Relaxed point defects in Al3BC3 (P-3c1)

Each is one defect in a periodic cell, named by the atoms that it adds and removes. Nearby atoms may have rearranged, and its site needn't be the most stable one. Unless it was free, the lattice is the bulk crystal's, which may come from another functional.

C in place of one B atom (Al54B17C55, charge +1), loosely relaxed in r2SCAN:
126
Lattice="8.8524 5.1109 0 0 10.2218 0 0 0 15.845" pbc="T T T"
C -0.001 -0.001 0
B 2.95 5.11 -0.002
B 5.901 10.222 0.002
B 0 3.397 0.135
B 5.91 3.412 0.135
B 2.943 8.522 0.134
C 5.904 6.809 1.302
C 2.942 11.919 1.303
C 8.851 11.928 1.303
C 8.85 15.329 1.316
C 2.95 5.107 1.436
C 5.9 10.218 1.439
C 2.942 8.517 1.566
C 8.849 8.505 1.567
C 5.906 13.628 1.566
Al 2.034 3.374 1.944
Al 4.911 5.184 1.941
Al 1.905 6.772 1.946
Al 4.982 8.485 1.942
Al 7.864 10.293 1.94
Al 4.856 11.886 1.945
Al 7.792 6.793 1.964
Al 1.985 10.294 1.959
Al 7.923 13.573 1.962
Al 0.002 3.41 3.725
Al 5.892 3.408 3.725
Al 2.95 8.509 3.724
C 1.964 3.405 3.963
Al 2.948 5.106 3.964
C 4.916 5.112 3.96
C 1.97 6.815 3.965
C 7.875 6.807 3.967
C 4.917 8.512 3.961
C 1.957 10.222 3.963
Al 5.899 10.218 3.951
C 7.871 10.226 3.959
C 4.915 11.928 3.964
C 7.87 13.634 3.965
Al 2.948 1.707 4.206
Al 0.007 6.81 4.206
Al 5.897 6.806 4.205
Al 8.85 15.328 4.174
Al 1.905 3.451 5.981
Al 4.908 5.035 5.978
Al 2.035 6.844 5.983
Al 7.913 6.878 6.003
Al 4.859 8.561 5.979
Al 1.998 10.148 5.997
Al 7.86 10.149 5.977
Al 4.983 11.954 5.982
Al 7.79 13.637 6
C 5.897 6.81 6.358
C 2.951 11.921 6.358
C 8.85 11.917 6.358
C 2.947 5.107 6.488
C 5.899 10.218 6.484
C 8.849 15.329 6.478
C -0.001 3.411 6.624
C 2.956 8.51 6.622
C 5.895 13.623 6.623
B 2.957 1.708 7.788
B 0 6.806 7.788
B 5.892 6.818 7.787
B 2.95 5.11 7.925
B 8.851 5.11 7.923
B 5.901 10.221 7.92
B 0 3.416 8.059
B 2.96 8.514 8.057
B 5.896 13.624 8.058
C 2.958 1.71 9.223
C 0 6.811 9.223
C 5.896 6.822 9.222
C 0.002 0.002 9.368
C 2.953 5.113 9.361
C 5.904 10.224 9.357
C 0.002 3.415 9.488
C 5.902 3.411 9.488
C 2.956 8.521 9.487
Al 1.061 1.694 9.846
Al 6.852 5.185 9.849
Al 0.94 8.455 9.843
Al 3.87 3.379 9.864
Al 0.992 5.184 9.869
Al 3.993 6.77 9.866
Al 6.818 8.488 9.862
Al 3.943 10.297 9.868
Al 6.946 11.88 9.864
Al 2.954 8.527 11.639
Al 8.843 8.523 11.641
Al 5.902 13.627 11.64
Al 0.003 0.006 11.671
C 0.982 1.7 11.88
C 3.936 3.404 11.882
C 0.981 5.105 11.887
Al 2.953 5.115 11.894
C 6.896 5.109 11.883
C 3.934 6.821 11.884
C 0.975 8.524 11.879
C 6.881 8.517 11.881
C 3.936 10.22 11.885
Al 5.905 10.228 11.882
C 6.888 11.929 11.882
Al 5.902 6.822 12.12
Al 2.96 11.923 12.12
Al 8.849 11.922 12.121
Al 0.928 1.758 13.884
Al 3.996 3.446 13.901
Al 0.987 5.039 13.906
Al 6.866 5.037 13.887
Al 3.87 6.847 13.903
Al 1.06 8.539 13.882
Al 6.947 8.561 13.899
Al 3.941 10.149 13.905
Al 6.819 11.958 13.901
C 2.946 1.704 14.279
C 0.003 6.827 14.279
C 5.91 6.815 14.278
C 2.951 5.114 14.406
C 5.902 10.226 14.409
C 0.001 0.003 14.53
C 0.001 3.404 14.543
C 5.909 3.412 14.542
C 2.948 8.523 14.543
B 2.941 1.698 15.711
B 0 6.824 15.711
B 5.909 6.81 15.71

Al in place of one C atom (Al55B18C53, charge -1), loosely relaxed in r2SCAN:
126
Lattice="8.8524 5.1109 0 0 10.2218 0 0 0 15.845" pbc="T T T"
B 0.002 0.027 0.143
B 2.935 5.105 0.14
B 2.951 8.52 0.115
B 5.926 10.204 0.133
B 5.902 13.627 0.118
Al 8.847 8.476 1.206
C 5.793 6.748 1.287
C 0.004 6.897 1.287
C 3.037 11.848 1.29
C 2.947 8.502 1.55
C 2.994 5.122 1.576
C 0.003 10.139 1.578
C 5.849 10.228 1.568
C 5.899 13.613 1.557
Al 2.227 3.3 1.995
Al 4.932 5.151 1.979
Al 7.644 6.607 1.994
Al 1.882 6.8 1.959
Al 4.959 8.434 1.958
Al 2.007 10.281 1.961
Al 7.822 10.468 1.988
Al 4.86 11.903 1.974
Al 7.907 13.563 1.977
Al 0.001 3.397 3.758
Al 2.949 5.113 3.808
Al 2.95 8.505 3.763
Al 0.012 10.202 3.803
Al 5.89 10.204 3.805
Al 5.901 13.617 3.797
C 2.001 3.397 4.001
C 4.918 5.098 3.997
C 1.958 6.814 3.98
C 7.852 6.78 3.998
C 4.916 8.501 3.978
C 1.979 10.215 3.982
C 7.853 10.242 4.001
C 4.923 11.919 3.992
C 7.865 13.623 3.994
Al 5.89 6.797 4.267
Al 2.961 11.909 4.266
Al 8.847 11.924 4.266
Al 1.931 3.465 5.988
Al 4.872 5.023 6.002
Al 2.047 6.807 5.994
Al 7.947 6.794 5.987
Al 4.869 8.575 5.994
Al 1.93 10.137 5.994
Al 7.823 10.145 5.988
Al 5.006 11.912 6
Al 7.823 13.694 6.001
C 0.002 6.805 6.36
C 5.89 6.799 6.36
C 2.954 11.901 6.361
C 8.849 8.501 6.539
C 2.943 5.102 6.597
C 2.948 8.502 6.602
C 0.005 10.205 6.599
C 5.894 10.199 6.598
C 5.899 13.613 6.614
B 5.898 6.807 7.781
B 2.962 11.924 7.782
B 8.849 11.936 7.781
B 0.001 3.408 7.969
B 5.902 3.407 8.045
B 2.959 5.114 8.029
B 2.951 8.518 8.033
B 5.896 10.225 8.03
B 8.851 15.325 8.03
C 2.962 1.723 9.216
C 5.907 6.821 9.215
C 8.85 11.948 9.215
C 0.004 3.426 9.397
C 5.904 3.422 9.478
C 2.973 5.125 9.46
C 8.847 5.115 9.461
C 2.954 8.535 9.467
C 5.901 10.25 9.461
Al 1.053 1.738 9.854
Al 3.903 3.351 9.875
Al 0.934 5.172 9.852
Al 6.845 5.185 9.875
Al 4.021 6.834 9.875
Al 0.953 8.458 9.876
Al 6.876 8.46 9.854
Al 3.89 10.302 9.876
Al 6.965 11.941 9.875
Al 2.952 5.132 11.65
Al 0.01 0.011 11.652
Al 5.903 3.417 11.713
Al 2.954 8.53 11.717
Al 5.898 10.226 11.654
C 1.02 1.671 11.821
C 1.003 5.176 11.818
C 6.832 8.513 11.822
Al 0.004 3.421 11.858
C 3.933 3.423 11.893
C 6.893 5.115 11.892
C 3.933 6.82 11.891
C 0.984 8.534 11.893
C 3.94 10.231 11.892
C 6.881 11.927 11.89
Al 2.962 1.713 12.133
Al 5.896 6.816 12.13
Al 8.851 11.952 12.129
Al 0.931 1.654 13.841
C 0.007 3.431 13.825
Al 1.076 5.119 13.832
Al 6.856 8.609 13.837
Al 3.965 3.494 13.915
Al 6.939 5.057 13.916
Al 3.857 6.822 13.916
Al 1.018 8.606 13.917
Al 3.983 10.171 13.918
Al 6.807 11.926 13.913
C 2.942 1.722 14.273
C 0.007 6.827 14.271
C 5.909 6.835 14.273
C 0.006 0.022 14.547
C 5.905 3.421 14.526
C 2.951 5.131 14.545
C 2.955 8.535 14.521
C 5.907 10.231 14.539
B 0.006 3.449 15.203
B 5.878 6.798 15.703
B 2.959 11.921 15.704
B 8.851 11.949 15.701

B in place of one C atom (Al54B19C53, charge -1), loosely relaxed in r2SCAN:
126
Lattice="8.8524 5.1109 0 0 10.2218 0 0 0 15.845" pbc="T T T"
B 2.961 5.12 0.114
B 2.952 8.517 0.105
B 0.003 10.21 0.114
B 5.891 10.227 0.111
B 5.902 13.628 0.108
C 5.863 6.784 1.288
C 2.982 11.896 1.287
C 8.849 11.956 1.287
B 8.848 8.506 1.428
C 2.975 5.116 1.544
C 2.947 8.507 1.539
C 5.874 10.227 1.541
C 5.898 13.618 1.543
C 8.85 15.292 1.544
Al 2.015 3.332 1.898
Al 1.884 6.807 1.948
Al 7.78 6.8 1.901
Al 4.959 8.444 1.945
Al 2.004 10.284 1.942
Al 7.905 10.29 1.895
Al 4.953 5.165 1.954
Al 4.842 11.921 1.959
Al 7.903 13.558 1.958
Al 2.945 5.093 3.742
Al 8.843 5.106 3.743
Al 8.847 8.509 3.662
Al 5.906 10.212 3.742
Al 2.946 8.51 3.774
Al 5.897 13.62 3.8
C 7.86 10.231 3.95
C 1.977 3.399 3.952
C 4.914 5.106 3.97
C 1.964 6.807 3.966
C 7.859 6.796 3.955
C 4.916 8.508 3.962
C 1.965 10.221 3.959
C 4.918 11.917 3.975
C 7.865 13.623 3.973
Al 2.947 1.704 4.224
Al 5.907 6.802 4.227
Al 8.844 11.912 4.226
Al 7.829 10.132 5.95
Al 1.911 3.475 5.952
Al 4.871 5.038 5.984
Al 2.045 6.806 5.983
Al 7.957 6.816 5.956
Al 4.879 8.581 5.981
Al 1.922 10.149 5.976
Al 4.997 11.913 5.989
Al 7.831 13.695 5.988
C 2.946 11.914 6.349
C 5.897 6.805 6.352
C 8.85 11.913 6.35
C 8.85 8.508 6.548
C 2.942 5.1 6.592
C 2.949 8.51 6.587
C 5.901 10.207 6.593
C 5.899 13.619 6.595
C 8.85 15.327 6.593
B 2.944 1.709 7.774
B 0 6.806 7.774
B 5.909 6.819 7.776
B 0.001 0.007 8.026
B 0.001 3.408 7.974
B 5.902 3.407 8.026
B 2.944 5.108 8.025
B 2.952 8.52 8.019
B 5.908 10.215 8.026
C 2.946 1.717 9.213
C 0.005 6.815 9.214
C 5.913 6.829 9.216
C 0.005 3.42 9.404
C 0.005 0.013 9.462
C 5.905 3.419 9.464
C 2.954 5.119 9.461
C 2.955 8.531 9.457
C 5.91 10.229 9.462
Al 1.039 1.756 9.885
Al 3.897 3.347 9.863
Al 0.921 5.142 9.888
Al 6.851 5.187 9.868
Al 4.018 6.821 9.861
Al 0.947 8.454 9.859
Al 6.904 8.454 9.884
Al 3.897 10.301 9.865
Al 6.967 11.929 9.864
Al 0.01 0.013 11.662
Al 5.904 3.417 11.699
Al 2.949 5.125 11.661
Al 2.953 8.528 11.695
Al 5.906 10.224 11.663
C 0.997 1.701 11.888
C 3.933 3.415 11.884
C 0.99 5.129 11.891
C 6.892 5.116 11.889
C 3.937 6.821 11.881
C 0.983 8.524 11.881
C 6.873 8.519 11.887
C 3.94 10.228 11.886
C 6.887 11.93 11.884
Al 0.003 3.417 12.015
Al 2.957 1.711 12.149
Al 0.004 6.825 12.15
Al 5.902 6.82 12.151
Al 0.927 1.671 13.908
Al 3.976 3.487 13.906
Al 6.931 5.045 13.912
Al 1.051 5.086 13.91
Al 3.856 6.821 13.905
Al 1.028 8.596 13.903
Al 6.884 8.597 13.906
Al 3.979 10.156 13.908
Al 6.806 11.93 13.907
C 2.96 1.712 14.272
C 0.006 3.417 14.293
C 0.004 6.832 14.273
C 5.902 6.822 14.274
C 0.003 0.002 14.523
C 5.906 3.415 14.517
C 2.961 5.125 14.523
C 2.955 8.526 14.514
C 5.899 10.236 14.52
B 0 6.837 15.701
B 5.883 6.803 15.702
B 2.969 11.915 15.7
B 0.002 3.407 15.751
